Relaxed structures from a DFT study of atomic Cl adsorbed on Rh(111) precovered with 7.0 Cl per nm²

They can include metastable forms and reference structures, such as a clean host or a free molecule. Learned potentials proposed many of the starting structures, and made any amorphous part.

A slab (Cl7Rh64), relaxed in rev-vdW-DF2 with the first 32 atoms held:
71
Lattice="10.7803 0 0 -5.3901 9.336 0 0 0 22.5" pbc="T T F"
Rh 0 1.556 6
Rh 2.695 1.556 6
Rh 5.39 1.556 6
Rh 8.085 1.556 6
Rh -1.347 3.89 6
Rh 1.347 3.89 6
Rh 4.043 3.89 6
Rh 6.738 3.89 6
Rh -2.695 6.224 6
Rh 0 6.224 6
Rh 2.695 6.224 6
Rh 5.39 6.224 6
Rh -4.043 8.558 6
Rh -1.348 8.558 6
Rh 1.348 8.558 6
Rh 4.043 8.558 6
Rh 1.347 0.778 8.2
Rh 4.043 0.778 8.2
Rh 6.738 0.778 8.2
Rh 9.433 0.778 8.2
Rh 0 3.112 8.2
Rh 2.695 3.112 8.2
Rh 5.39 3.112 8.2
Rh 8.085 3.112 8.2
Rh -1.347 5.446 8.2
Rh 1.347 5.446 8.2
Rh 4.043 5.446 8.2
Rh 6.738 5.446 8.2
Rh -2.695 7.78 8.2
Rh 0 7.78 8.2
Rh 2.695 7.78 8.2
Rh 5.39 7.78 8.2
Rh 2.682 0.012 10.405
Rh 5.396 0.001 10.373
Rh 8.085 0.003 10.362
Rh 1.339 2.321 10.374
Rh 4.046 2.334 10.368
Rh 6.728 2.329 10.413
Rh 9.419 2.35 10.374
Rh 0.003 4.661 10.365
Rh 2.699 4.68 10.377
Rh 5.377 4.666 10.414
Rh 8.067 4.663 10.372
Rh -4.032 6.995 10.373
Rh -1.356 7.014 10.371
Rh 1.328 6.997 10.368
Rh 4.045 7.004 10.361
Rh 5.377 9.331 10.385
Rh 2.653 1.542 12.539
Rh -1.349 3.889 12.522
Rh 1.336 3.901 12.521
Rh -2.697 6.237 12.525
Rh 0.005 6.225 12.526
Rh 2.684 6.211 12.535
Rh 1.334 8.549 12.526
Rh 4.038 8.557 12.508
Rh 5.414 1.526 12.571
Rh -0.012 1.566 12.562
Rh 8.092 1.579 12.566
Rh 4.049 3.92 12.558
Rh 6.708 3.879 12.574
Rh 5.411 6.224 12.563
Rh -4.036 8.554 12.566
Rh -1.346 8.568 12.55
Cl 2.592 3.192 14.411
Cl -1.29 5.486 14.407
Cl 2.548 7.661 14.422
Cl 9.469 1.552 14.54
Cl 6.075 7.44 14.543
Cl 4.646 0.33 14.553
Cl 6.347 3.723 14.821

A slab (Cl7Rh64), relaxed in rev-vdW-DF2 with the first 32 atoms held:
71
Lattice="10.7803 0 0 -5.3901 9.336 0 0 0 22.5" pbc="T T F"
Rh 0 1.556 6
Rh 2.695 1.556 6
Rh 5.39 1.556 6
Rh 8.085 1.556 6
Rh -1.347 3.89 6
Rh 1.347 3.89 6
Rh 4.043 3.89 6
Rh 6.738 3.89 6
Rh -2.695 6.224 6
Rh 0 6.224 6
Rh 2.695 6.224 6
Rh 5.39 6.224 6
Rh -4.043 8.558 6
Rh -1.348 8.558 6
Rh 1.348 8.558 6
Rh 4.043 8.558 6
Rh 1.347 0.778 8.2
Rh 4.043 0.778 8.2
Rh 6.738 0.778 8.2
Rh 9.433 0.778 8.2
Rh 0 3.112 8.2
Rh 2.695 3.112 8.2
Rh 5.39 3.112 8.2
Rh 8.085 3.112 8.2
Rh -1.347 5.446 8.2
Rh 1.347 5.446 8.2
Rh 4.043 5.446 8.2
Rh 6.738 5.446 8.2
Rh -2.695 7.78 8.2
Rh 0 7.78 8.2
Rh 2.695 7.78 8.2
Rh 5.39 7.78 8.2
Rh 2.693 0.004 10.36
Rh 8.08 0.017 10.369
Rh 10.759 0 10.37
Rh -1.343 2.348 10.403
Rh 1.348 2.337 10.359
Rh 4.032 2.328 10.381
Rh 6.723 2.339 10.381
Rh 0.001 4.662 10.377
Rh 2.699 4.684 10.372
Rh 5.393 4.656 10.403
Rh 8.082 4.67 10.378
Rh -4.036 7.012 10.376
Rh -1.362 7.003 10.404
Rh 1.337 6.996 10.375
Rh 4.053 6.997 10.37
Rh 0.008 9.326 10.37
Rh -0.026 1.563 12.543
Rh 2.687 1.557 12.507
Rh -0.005 6.222 12.548
Rh 2.71 6.221 12.525
Rh 5.402 6.224 12.546
Rh -4.061 8.558 12.53
Rh 1.34 8.554 12.524
Rh 4.039 8.577 12.527
Rh 5.379 1.534 12.55
Rh 8.082 1.566 12.554
Rh 6.711 3.848 12.562
Rh -1.297 3.898 12.561
Rh 1.371 3.906 12.551
Rh 4.042 3.904 12.564
Rh -2.723 6.268 12.566
Rh -1.329 8.553 12.558
Cl 1.136 0.721 14.43
Cl 2.725 7.812 14.411
Cl 4.662 0.373 14.545
Cl 7.524 2.699 14.548
Cl 2.77 3.882 14.547
Cl -0.691 5.199 14.554
Cl 6.633 6.245 14.555

A slab (Cl7Rh64), relaxed in rev-vdW-DF2 with the first 32 atoms held:
71
Lattice="10.7803 0 0 -5.3901 9.336 0 0 0 22.5" pbc="T T F"
Rh 0 1.556 6
Rh 2.695 1.556 6
Rh 5.39 1.556 6
Rh 8.085 1.556 6
Rh -1.347 3.89 6
Rh 1.347 3.89 6
Rh 4.043 3.89 6
Rh 6.738 3.89 6
Rh -2.695 6.224 6
Rh 0 6.224 6
Rh 2.695 6.224 6
Rh 5.39 6.224 6
Rh -4.043 8.558 6
Rh -1.348 8.558 6
Rh 1.348 8.558 6
Rh 4.043 8.558 6
Rh 1.347 0.778 8.2
Rh 4.043 0.778 8.2
Rh 6.738 0.778 8.2
Rh 9.433 0.778 8.2
Rh 0 3.112 8.2
Rh 2.695 3.112 8.2
Rh 5.39 3.112 8.2
Rh 8.085 3.112 8.2
Rh -1.347 5.446 8.2
Rh 1.347 5.446 8.2
Rh 4.043 5.446 8.2
Rh 6.738 5.446 8.2
Rh -2.695 7.78 8.2
Rh 0 7.78 8.2
Rh 2.695 7.78 8.2
Rh 5.39 7.78 8.2
Rh 2.686 0.014 10.405
Rh 5.397 0.002 10.376
Rh 10.773 -0.001 10.366
Rh 1.341 2.322 10.377
Rh 4.04 2.334 10.378
Rh 6.729 2.324 10.403
Rh 9.422 2.351 10.37
Rh 0.009 4.66 10.37
Rh 2.708 4.671 10.403
Rh 5.38 4.677 10.381
Rh 8.07 4.664 10.367
Rh -4.028 7 10.369
Rh -1.348 7.016 10.372
Rh 1.335 6.99 10.37
Rh 4.042 7.01 10.365
Rh 2.697 9.334 10.366
Rh -0.022 1.571 12.544
Rh -1.365 3.888 12.522
Rh 1.353 3.884 12.544
Rh -2.694 6.237 12.524
Rh 0.009 6.217 12.526
Rh 5.406 6.239 12.54
Rh 1.345 8.538 12.541
Rh -1.349 8.565 12.548
Rh 4.039 8.56 12.506
Rh 5.411 1.51 12.561
Rh 2.641 1.56 12.565
Rh 8.076 1.573 12.553
Rh 4.069 3.933 12.564
Rh 6.729 3.893 12.552
Rh 2.679 6.212 12.556
Rh -4.03 8.554 12.552
Cl -1.356 5.45 14.408
Cl 9.376 1.333 14.514
Cl 2.234 7.46 14.515
Cl 5.894 7.55 14.518
Cl 4.602 0.331 14.555
Cl 2.012 2.842 14.551
Cl 5.488 3.832 14.552

A slab (Cl7Rh64), relaxed in rev-vdW-DF2 with the first 32 atoms held:
71
Lattice="10.7803 0 0 -5.3901 9.336 0 0 0 22.5" pbc="T T F"
Rh 0 1.556 6
Rh 2.695 1.556 6
Rh 5.39 1.556 6
Rh 8.085 1.556 6
Rh -1.347 3.89 6
Rh 1.347 3.89 6
Rh 4.043 3.89 6
Rh 6.738 3.89 6
Rh -2.695 6.224 6
Rh 0 6.224 6
Rh 2.695 6.224 6
Rh 5.39 6.224 6
Rh -4.043 8.558 6
Rh -1.348 8.558 6
Rh 1.348 8.558 6
Rh 4.043 8.558 6
Rh 1.347 0.778 8.2
Rh 4.043 0.778 8.2
Rh 6.738 0.778 8.2
Rh 9.433 0.778 8.2
Rh 0 3.112 8.2
Rh 2.695 3.112 8.2
Rh 5.39 3.112 8.2
Rh 8.085 3.112 8.2
Rh -1.347 5.446 8.2
Rh 1.347 5.446 8.2
Rh 4.043 5.446 8.2
Rh 6.738 5.446 8.2
Rh -2.695 7.78 8.2
Rh 0 7.78 8.2
Rh 2.695 7.78 8.2
Rh 5.39 7.78 8.2
Rh 5.393 0.009 10.366
Rh 10.771 0.01 10.398
Rh 1.349 2.327 10.367
Rh 4.04 2.336 10.416
Rh 6.73 2.349 10.373
Rh 9.425 2.321 10.369
Rh -2.691 4.663 10.368
Rh -0.002 4.679 10.371
Rh 2.681 4.659 10.372
Rh 5.378 4.67 10.364
Rh -1.36 6.999 10.37
Rh 1.36 7.004 10.37
Rh 4.05 7.006 10.399
Rh 6.726 7.015 10.373
Rh -2.685 9.332 10.37
Rh 2.689 9.329 10.4
Rh -0.036 1.544 12.53
Rh -1.359 3.902 12.526
Rh 1.342 3.893 12.532
Rh 6.737 3.894 12.526
Rh -2.685 6.229 12.529
Rh -0.009 6.211 12.527
Rh 5.39 6.258 12.53
Rh 1.37 8.54 12.53
Rh -1.349 8.554 12.527
Rh 2.725 1.533 12.564
Rh 5.388 1.593 12.567
Rh 8.059 1.567 12.564
Rh 4.005 3.877 12.571
Rh 2.699 6.204 12.557
Rh -4.029 8.577 12.559
Rh 4.038 8.56 12.588
Cl -0.127 3.13 14.414
Cl 6.792 5.54 14.412
Cl 0.022 7.686 14.411
Cl 2.135 0.346 14.547
Cl 6.714 1.722 14.543
Cl 3.218 4.957 14.543
Cl 4.013 8.558 14.861

A slab (Cl8Rh64), relaxed in rev-vdW-DF2 with the first 32 atoms held:
72
Lattice="10.7803 0 0 -5.3901 9.336 0 0 0 22.5" pbc="T T F"
Rh 0 1.556 6
Rh 2.695 1.556 6
Rh 5.39 1.556 6
Rh 8.085 1.556 6
Rh -1.347 3.89 6
Rh 1.347 3.89 6
Rh 4.043 3.89 6
Rh 6.738 3.89 6
Rh -2.695 6.224 6
Rh 0 6.224 6
Rh 2.695 6.224 6
Rh 5.39 6.224 6
Rh -4.043 8.558 6
Rh -1.348 8.558 6
Rh 1.348 8.558 6
Rh 4.043 8.558 6
Rh 1.347 0.778 8.2
Rh 4.043 0.778 8.2
Rh 6.738 0.778 8.2
Rh 9.433 0.778 8.2
Rh 0 3.112 8.2
Rh 2.695 3.112 8.2
Rh 5.39 3.112 8.2
Rh 8.085 3.112 8.2
Rh -1.347 5.446 8.2
Rh 1.347 5.446 8.2
Rh 4.043 5.446 8.2
Rh 6.738 5.446 8.2
Rh -2.695 7.78 8.2
Rh 0 7.78 8.2
Rh 2.695 7.78 8.2
Rh 5.39 7.78 8.2
Rh 2.685 0 10.37
Rh 8.08 0.009 10.371
Rh 10.76 0.012 10.399
Rh 1.351 2.332 10.375
Rh 4.037 2.343 10.371
Rh 6.717 2.346 10.399
Rh 9.422 2.334 10.371
Rh -2.691 4.666 10.375
Rh -0.005 4.677 10.37
Rh 2.675 4.68 10.399
Rh 5.38 4.668 10.371
Rh -4.048 7.011 10.37
Rh -1.368 7.014 10.399
Rh 1.337 7.002 10.37
Rh 4.046 7 10.375
Rh 0.004 9.334 10.375
Rh 2.682 1.564 12.518
Rh -1.361 3.898 12.518
Rh 5.377 6.232 12.518
Rh 1.334 8.566 12.518
Rh -0.017 1.538 12.553
Rh 5.397 1.579 12.553
Rh 8.049 1.577 12.566
Rh 1.354 3.914 12.553
Rh 4.007 3.911 12.566
Rh 6.721 3.872 12.553
Rh -2.688 6.247 12.553
Rh -0.036 6.245 12.566
Rh 2.678 6.206 12.553
Rh -1.364 8.54 12.553
Rh -4.078 8.579 12.566
Rh 4.049 8.581 12.553
Cl 3.988 0.809 14.386
Cl -0.054 3.144 14.386
Cl 6.683 5.477 14.386
Cl 2.64 7.811 14.386
Cl 7.486 1.902 14.764
Cl 3.446 4.234 14.765
Cl -0.599 6.57 14.764
Cl -4.642 8.904 14.764

A slab (Cl8Rh64), relaxed in rev-vdW-DF2 with the first 32 atoms held:
72
Lattice="10.7803 0 0 -5.3901 9.336 0 0 0 22.5" pbc="T T F"
Rh 0 1.556 6
Rh 2.695 1.556 6
Rh 5.39 1.556 6
Rh 8.085 1.556 6
Rh -1.347 3.89 6
Rh 1.347 3.89 6
Rh 4.043 3.89 6
Rh 6.738 3.89 6
Rh -2.695 6.224 6
Rh 0 6.224 6
Rh 2.695 6.224 6
Rh 5.39 6.224 6
Rh -4.043 8.558 6
Rh -1.348 8.558 6
Rh 1.348 8.558 6
Rh 4.043 8.558 6
Rh 1.347 0.778 8.2
Rh 4.043 0.778 8.2
Rh 6.738 0.778 8.2
Rh 9.433 0.778 8.2
Rh 0 3.112 8.2
Rh 2.695 3.112 8.2
Rh 5.39 3.112 8.2
Rh 8.085 3.112 8.2
Rh -1.347 5.446 8.2
Rh 1.347 5.446 8.2
Rh 4.043 5.446 8.2
Rh 6.738 5.446 8.2
Rh -2.695 7.78 8.2
Rh 0 7.78 8.2
Rh 2.695 7.78 8.2
Rh 5.39 7.78 8.2
Rh 2.686 0.002 10.37
Rh 10.774 0.007 10.37
Rh 1.358 2.328 10.385
Rh 4.053 2.328 10.385
Rh 6.732 2.341 10.37
Rh 9.424 2.336 10.37
Rh -2.684 4.662 10.385
Rh 0.011 4.662 10.386
Rh 2.689 4.675 10.371
Rh 5.381 4.67 10.37
Rh -4.032 6.996 10.385
Rh -1.353 7.009 10.37
Rh 1.339 7.004 10.37
Rh 4.054 6.996 10.386
Rh 0.011 9.33 10.385
Rh 2.706 9.33 10.385
Rh 2.697 1.524 12.545
Rh -0.026 1.572 12.544
Rh 5.419 1.571 12.545
Rh 8.058 1.571 12.544
Rh -1.346 3.857 12.545
Rh 1.376 3.904 12.546
Rh 4.016 3.905 12.544
Rh 6.711 3.906 12.544
Rh -2.666 6.239 12.545
Rh -0.027 6.239 12.544
Rh 2.668 6.239 12.544
Rh 5.392 6.191 12.545
Rh 1.349 8.526 12.545
Rh -4.069 8.573 12.544
Rh -1.374 8.574 12.544
Rh 4.072 8.573 12.545
Cl 3.407 0.393 14.54
Cl 6.754 1.521 14.54
Cl -0.636 2.727 14.54
Cl 2.711 3.855 14.54
Cl 6.102 5.061 14.54
Cl -1.331 6.189 14.54
Cl 2.059 7.394 14.54
Cl 5.406 8.523 14.54

A slab (Cl8Rh64), relaxed in rev-vdW-DF2 with the first 32 atoms held:
72
Lattice="10.7803 0 0 -5.3901 9.336 0 0 0 22.5" pbc="T T F"
Rh 0 1.556 6
Rh 2.695 1.556 6
Rh 5.39 1.556 6
Rh 8.085 1.556 6
Rh -1.347 3.89 6
Rh 1.347 3.89 6
Rh 4.043 3.89 6
Rh 6.738 3.89 6
Rh -2.695 6.224 6
Rh 0 6.224 6
Rh 2.695 6.224 6
Rh 5.39 6.224 6
Rh -4.043 8.558 6
Rh -1.348 8.558 6
Rh 1.348 8.558 6
Rh 4.043 8.558 6
Rh 1.347 0.778 8.2
Rh 4.043 0.778 8.2
Rh 6.738 0.778 8.2
Rh 9.433 0.778 8.2
Rh 0 3.112 8.2
Rh 2.695 3.112 8.2
Rh 5.39 3.112 8.2
Rh 8.085 3.112 8.2
Rh -1.347 5.446 8.2
Rh 1.347 5.446 8.2
Rh 4.043 5.446 8.2
Rh 6.738 5.446 8.2
Rh -2.695 7.78 8.2
Rh 0 7.78 8.2
Rh 2.695 7.78 8.2
Rh 5.39 7.78 8.2
Rh 0.014 0.012 10.396
Rh 2.695 0.007 10.37
Rh 8.088 0.001 10.37
Rh 1.351 2.335 10.37
Rh 4.056 2.346 10.396
Rh 6.737 2.341 10.37
Rh 9.426 2.333 10.38
Rh -2.681 4.68 10.396
Rh 0 4.675 10.37
Rh 2.689 4.667 10.381
Rh 5.393 4.669 10.37
Rh -1.345 7.003 10.37
Rh 1.361 7.014 10.396
Rh 4.042 7.009 10.37
Rh 6.731 7.001 10.38
Rh -0.007 9.335 10.38
Rh 5.378 1.581 12.55
Rh 8.093 1.564 12.523
Rh 1.355 3.898 12.522
Rh 5.398 6.232 12.522
Rh -1.34 8.566 12.523
Rh 0.008 1.537 12.553
Rh 2.723 1.572 12.557
Rh -1.36 3.915 12.55
Rh 4.051 3.87 12.555
Rh 6.765 3.906 12.557
Rh -2.687 6.205 12.554
Rh 0.028 6.24 12.558
Rh 2.682 6.25 12.55
Rh 1.355 8.54 12.553
Rh -4.054 8.583 12.55
Rh 4.071 8.574 12.558
Cl 6.764 0.812 14.386
Cl 0.026 3.146 14.386
Cl 4.069 5.484 14.386
Cl -2.669 7.818 14.388
Cl 3.245 1.918 14.762
Cl 7.289 4.247 14.762
Cl 0.548 6.573 14.764
Cl 4.588 8.911 14.764

A slab (Cl8Rh64), relaxed in rev-vdW-DF2 with the first 32 atoms held:
72
Lattice="10.7803 0 0 -5.3901 9.336 0 0 0 22.5" pbc="T T F"
Rh 0 1.556 6
Rh 2.695 1.556 6
Rh 5.39 1.556 6
Rh 8.085 1.556 6
Rh -1.347 3.89 6
Rh 1.347 3.89 6
Rh 4.043 3.89 6
Rh 6.738 3.89 6
Rh -2.695 6.224 6
Rh 0 6.224 6
Rh 2.695 6.224 6
Rh 5.39 6.224 6
Rh -4.043 8.558 6
Rh -1.348 8.558 6
Rh 1.348 8.558 6
Rh 4.043 8.558 6
Rh 1.347 0.778 8.2
Rh 4.043 0.778 8.2
Rh 6.738 0.778 8.2
Rh 9.433 0.778 8.2
Rh 0 3.112 8.2
Rh 2.695 3.112 8.2
Rh 5.39 3.112 8.2
Rh 8.085 3.112 8.2
Rh -1.347 5.446 8.2
Rh 1.347 5.446 8.2
Rh 4.043 5.446 8.2
Rh 6.738 5.446 8.2
Rh -2.695 7.78 8.2
Rh 0 7.78 8.2
Rh 2.695 7.78 8.2
Rh 5.39 7.78 8.2
Rh 1.338 7.009 10.346
Rh 5.382 0 10.392
Rh 10.772 0.005 10.353
Rh 1.351 2.338 10.354
Rh 4.046 2.326 10.411
Rh 6.733 2.344 10.383
Rh 9.427 2.321 10.393
Rh -2.693 4.665 10.373
Rh -0.006 4.672 10.36
Rh 2.687 4.653 10.396
Rh 5.381 4.669 10.398
Rh -1.362 6.997 10.401
Rh 4.041 6.986 10.361
Rh 6.735 7.004 10.387
Rh -2.693 9.331 10.371
Rh 2.688 9.331 10.39
Rh -0.032 1.54 12.522
Rh 2.722 1.563 12.544
Rh -1.34 3.886 12.538
Rh 6.749 3.901 12.547
Rh -0.005 6.235 12.531
Rh 2.68 6.209 12.528
Rh -4.028 8.548 12.518
Rh 1.347 8.533 12.534
Rh 4.035 8.546 12.544
Rh 5.388 1.57 12.566
Rh 8.097 1.555 12.561
Rh 1.328 3.9 12.551
Rh 4.025 3.879 12.575
Rh -2.69 6.213 12.565
Rh 5.346 6.228 12.552
Rh -1.358 8.539 12.591
Cl 1.341 0.823 14.365
Cl 1.407 6.903 14.427
Cl 6.783 1.273 14.501
Cl -0.068 3.828 14.531
Cl 7.306 5.09 14.532
Cl 4.748 7.472 14.533
Cl 3.817 3.721 14.83
Cl -1.462 8.351 14.862

A slab (Cl8Rh64), relaxed in rev-vdW-DF2 with the first 32 atoms held:
72
Lattice="10.7803 0 0 -5.3901 9.336 0 0 0 22.5" pbc="T T F"
Rh 0 1.556 6
Rh 2.695 1.556 6
Rh 5.39 1.556 6
Rh 8.085 1.556 6
Rh -1.347 3.89 6
Rh 1.347 3.89 6
Rh 4.043 3.89 6
Rh 6.738 3.89 6
Rh -2.695 6.224 6
Rh 0 6.224 6
Rh 2.695 6.224 6
Rh 5.39 6.224 6
Rh -4.043 8.558 6
Rh -1.348 8.558 6
Rh 1.348 8.558 6
Rh 4.043 8.558 6
Rh 1.347 0.778 8.2
Rh 4.043 0.778 8.2
Rh 6.738 0.778 8.2
Rh 9.433 0.778 8.2
Rh 0 3.112 8.2
Rh 2.695 3.112 8.2
Rh 5.39 3.112 8.2
Rh 8.085 3.112 8.2
Rh -1.347 5.446 8.2
Rh 1.347 5.446 8.2
Rh 4.043 5.446 8.2
Rh 6.738 5.446 8.2
Rh -2.695 7.78 8.2
Rh 0 7.78 8.2
Rh 2.695 7.78 8.2
Rh 5.39 7.78 8.2
Rh 2.685 0.001 10.371
Rh 8.08 0.009 10.37
Rh 10.76 0.012 10.399
Rh 1.351 2.332 10.376
Rh 4.037 2.343 10.37
Rh 6.717 2.346 10.399
Rh 9.423 2.334 10.37
Rh -2.691 4.666 10.376
Rh -0.005 4.677 10.371
Rh 2.675 4.68 10.399
Rh 5.38 4.669 10.37
Rh -4.048 7.011 10.371
Rh -1.368 7.014 10.399
Rh 1.338 7.003 10.371
Rh 4.046 7 10.376
Rh 0.004 9.334 10.376
Rh 2.682 1.564 12.518
Rh -1.361 3.898 12.518
Rh 5.377 6.232 12.518
Rh 1.334 8.566 12.518
Rh -0.017 1.538 12.553
Rh 5.397 1.58 12.553
Rh 8.05 1.577 12.566
Rh 1.355 3.914 12.553
Rh 4.007 3.911 12.565
Rh 6.721 3.873 12.553
Rh -2.688 6.248 12.553
Rh -0.036 6.245 12.566
Rh 2.678 6.207 12.553
Rh -1.364 8.54 12.553
Rh -4.079 8.579 12.566
Rh 4.049 8.582 12.553
Cl 3.987 0.812 14.386
Cl -0.055 3.144 14.387
Cl 6.683 5.478 14.387
Cl 2.64 7.814 14.387
Cl 7.484 1.906 14.763
Cl 3.44 4.241 14.762
Cl -0.603 6.574 14.763
Cl -4.642 8.905 14.764
